Relaxed crystal structures

LaAuS (Cmce), relaxed in r2SCAN+rVV10:
{"group": "Cmce", "cell": {"a": 16.881, "b": 5.73, "c": 5.731}, "sites": [["La", "8d", 0.1433, 0, 0], ["Au", "8f", 0, 0.1687, 0.3304], ["S", "8d", 0.3177, 0, 0]]}

LaAuS (R-3m), relaxed in r2SCAN+rVV10:
{"group": "R-3m", "cell": {"a": 4.712, "c": 23.923}, "sites": [["La", "6c", 0, 0, 0.0884], ["S", "6c", 0, 0, 0.2106], ["Au", "6c", 0, 0, 0.3359]]}

LaAuS (P4/nmm), relaxed in r2SCAN+rVV10:
{"group": "P4/nmm", "origin": 2, "cell": {"a": 4.041, "c": 8.621}, "sites": [["La", "2c", 0.25, 0.25, 0.293], ["Au", "2a", 0.75, 0.25, 0], ["S", "2c", 0.25, 0.25, 0.6343]]}

LaAuS (P63/mmc), relaxed in r2SCAN+rVV10:
{"group": "P6_3/mmc", "cell": {"a": 5.205, "c": 5.815}, "sites": [["La", "2c", "1/3", "2/3", 0.25], ["Au", "2a", 0, 0, 0], ["S", "2d", "1/3", "2/3", 0.75]]}

LaAuS (C2/m), relaxed in r2SCAN+rVV10:
{"group": "C2/m", "cell": {"a": 38.43, "b": 4.067, "c": 7.612, "beta": 85.8}, "sites": [["La", "4i", 0.2694, 0, 0.7547], ["La", "4i", 0.8709, 0, 0.8356], ["La", "4i", 0.8333, 0, 0.3271], ["La", "2b", 0, 0.5, 0], ["La", "2d", 0, 0.5, 0.5], ["S", "4i", 0.2051, 0, 0.0232], ["S", "4i", 0.2777, 0, 0.363], ["S", "4i", 0.344, 0, 0.61], ["S", "4i", 0.3677, 0, 0.1142], ["Au", "4i", 0.4368, 0, 0.7758], ["Au", "4i", 0.4365, 0, 0.2826], ["Au", "4i", 0.9414, 0, 0.0364], ["Au", "4i", 0.9361, 0, 0.5256]]}

LaAuS (I41/acd), relaxed in r2SCAN+rVV10:
{"group": "I4_1/acd", "origin": 2, "cell": {"a": 5.731, "c": 33.752}, "sites": [["La", "16d", 0, 0.25, 0.3034], ["S", "16d", 0, 0.25, 0.2161], ["Au", "16f", 0.1695, 0.4195, 0.125]]}

LaAuS (Cmcm), relaxed in r2SCAN+rVV10:
{"group": "Cmcm", "cell": {"a": 4.034, "b": 34.551, "c": 4.04}, "sites": [["Au", "4c", 0, 0.0328, 0.25], ["Au", "4c", 0, 0.4668, 0.25], ["La", "4c", 0, 0.8953, 0.25], ["S", "4c", 0, 0.6266, 0.25], ["S", "4c", 0, 0.7968, 0.25], ["La", "4c", 0, 0.7086, 0.25]]}
